Relaxed surfaces of Cd3O2S (Cmc21)

Miller indices refer to the conventional cell with roughly a = 11.3 Å, b = 6.5 Å, c = 6.1 Å. A slab's termination, or an adsorbate's site, needn't be the most stable one. Unless it was free, the lattice is the bulk crystal's, which may come from another functional.

A (110) slab (12 Cd, 8 O and 4 S atoms), relaxed in r2SCAN:
24
Lattice="6.0293 0 0 0 6.5903 0 0 0 23.9002" pbc="T T F"
S 0.02 3.68 6.99
O 2.958 6.118 7.318
Cd 0.882 5.916 7.578
Cd 3.755 4.22 7.719
Cd 3.815 0.793 8.818
O 6 0.594 9.075
Cd 0.782 2.658 9.186
O 3.002 2.781 9.182
O 5.999 3.779 10.936
Cd 0.388 5.95 10.864
S 2.981 5.999 10.875
Cd 3.796 3.586 11.087
Cd 0.781 3.004 12.814
Cd 3.403 0.64 13.036
S 5.996 0.591 13.025
O 2.985 2.812 12.964
O 6.017 3.81 14.719
Cd 3.797 3.932 14.714
O 2.986 5.997 14.825
Cd 0.8 5.797 15.082
Cd 0.741 2.371 16.181
Cd 3.897 0.674 16.323
O 5.973 0.472 16.583
S 3.034 2.91 16.91

A (100) slab (12 Cd, 8 O and 4 S atoms), relaxed in r2SCAN with the first 8 atoms held:
24
Lattice="6.0293 0 0 0 6.5223 0 0 0 23.8585" pbc="T T F"
Cd 3.843 0.937 10.78
Cd 0.829 5.585 10.78
O 0.006 1.092 10.942
O 3.021 5.431 10.942
Cd 0.442 1.946 12.917
S 3.019 2.052 12.917
S 0.004 4.471 12.917
Cd 3.457 4.577 12.917
S 0.041 1.367 6.974
S 3.056 5.155 6.974
Cd 3.667 0.979 7.478
Cd 0.653 5.543 7.478
O 2.985 2.151 9.163
Cd 0.761 2.299 9.226
Cd 3.775 4.223 9.226
O 6 4.371 9.163
O 0.017 1.129 14.927
O 3.031 5.393 14.927
Cd 3.858 0.887 15.073
Cd 0.843 5.636 15.073
Cd 1.026 2.55 16.257
Cd 4.041 3.972 16.257
O 3.043 2.158 16.609
O 0.028 4.364 16.609

A (010) slab (24 Cd, 16 O and 8 S atoms), relaxed in r2SCAN:
48
Lattice="6.0293 0 0 0 11.4538 0 0 0 25.5498" pbc="T T F"
S 0.063 5.727 7.098
O 0.019 1.968 7.402
O 0.019 9.486 7.402
Cd 4.003 2.143 7.633
Cd 4.003 9.311 7.633
Cd 3.798 5.727 7.951
Cd 0.444 0 8.073
S 2.961 0 8.324
Cd 0.789 3.701 8.406
Cd 0.789 7.753 8.406
O 3.001 3.81 8.513
O 3.001 7.643 8.513
O 6.003 3.776 10.513
O 6.003 7.678 10.513
Cd 3.816 3.589 10.591
Cd 3.816 7.865 10.591
S 5.972 0 10.679
Cd 3.415 0 10.896
Cd 0.431 5.727 11.378
S 2.982 5.727 11.638
O 2.954 1.972 11.743
Cd 0.748 2.135 11.749
Cd 0.748 9.319 11.749
O 2.954 9.482 11.743
O 5.969 1.972 13.807
Cd 3.763 2.135 13.8
Cd 3.763 9.319 13.8
O 5.969 9.482 13.807
S 5.996 5.727 13.912
Cd 3.445 5.727 14.171
Cd 0.401 0 14.654
S 2.957 0 14.871
Cd 0.802 3.589 14.959
O 2.989 3.776 15.037
O 2.989 7.678 15.037
Cd 0.802 7.865 14.959
O 6.016 3.81 17.037
O 6.016 7.643 17.037
Cd 3.803 3.701 17.144
Cd 3.803 7.753 17.144
S 5.976 0 17.226
Cd 3.459 0 17.476
Cd 0.783 5.727 17.598
Cd 0.988 2.143 17.916
Cd 0.988 9.311 17.916
O 3.033 1.968 18.148
O 3.033 9.486 18.148
S 3.078 5.727 18.452

A (310) slab (24 Cd, 16 O and 8 S atoms), relaxed in r2SCAN:
48
Lattice="6.0293 0 0 0 11.3364 0 0 0 25.6059" pbc="T T F"
S 3.153 4.692 6.88
O 3.033 8.571 7.334
O 3.024 0.959 7.506
Cd 0.835 4.573 7.582
Cd 1.02 8.801 7.72
Cd 1.022 1.003 8.033
Cd 3.834 10.409 8.061
Cd 3.813 2.76 8.352
Cd 3.441 6.727 8.355
O 0 2.837 8.53
S 5.986 6.702 8.542
O 5.995 10.504 8.452
O 2.971 2.903 10.449
S 2.928 10.304 10.543
Cd 0.792 3.107 10.605
O 2.971 6.568 10.568
Cd 0.349 10.256 10.649
Cd 0.812 6.652 10.969
Cd 3.815 4.714 11.348
Cd 3.363 1.166 11.736
O 5.98 4.776 11.712
Cd 3.754 8.239 11.751
O 5.952 8.47 11.816
S 5.942 1.096 11.858
S 2.928 4.532 13.748
O 2.937 8.495 13.79
O 2.965 0.853 13.894
Cd 0.349 4.463 13.87
Cd 0.74 8.726 13.855
Cd 0.8 0.914 14.258
Cd 3.827 10.313 14.637
Cd 3.806 2.522 15.001
Cd 3.364 6.71 14.957
O 5.986 10.397 15.038
S 5.943 6.661 15.063
O 5.985 2.726 15.157
O 3.014 2.792 17.076
S 2.971 10.264 17.064
O 2.98 6.461 17.154
Cd 0.798 2.869 17.254
Cd 0.426 10.239 17.251
Cd 0.819 6.556 17.545
Cd 4.037 4.626 17.573
Cd 4.034 8.165 17.886
Cd 3.849 1.056 18.024
O 0.01 4.67 18.1
O 0.019 8.395 18.272
S 0.138 0.937 18.726
